Relaxed crystal structures

RbTlBi2O4 (C2), relaxed in r2SCAN:
{"group": "C2", "cell": {"a": 7.651, "b": 9.546, "c": 5.832, "beta": 125.59}, "sites": [["Rb", "2a", 0, 0.657, 0], ["Tl", "2b", 0, 0.3774, 0.5], ["Bi", "2a", 0, 0.0971, 0], ["Bi", "2b", 0, 0.9096, 0.5], ["O", "4c", 0.1993, 0.9603, 0.9707], ["O", "4c", 0.7922, 0.0392, 0.5305]]}

RbTlBi2O4 (P1), relaxed in r2SCAN:
{"group": "P1", "cell": {"a": 5.728, "b": 5.92, "c": 6.044, "alpha": 111.91, "beta": 93.62, "gamma": 113.18}, "sites": [["Rb", "1a", 0, 0, 0], ["Tl", "1a", 0.7337, 0.5193, 0.2867], ["Bi", "1a", 0.2644, 0.4954, 0.728], ["Bi", "1a", 0.4384, 0.9773, 0.5079], ["O", "1a", 0.0952, 0.0258, 0.5168], ["O", "1a", 0.1501, 0.515, 0.4041], ["O", "1a", 0.4962, 0.9558, 0.84], ["O", "1a", 0.6021, 0.4457, 0.6691]]}
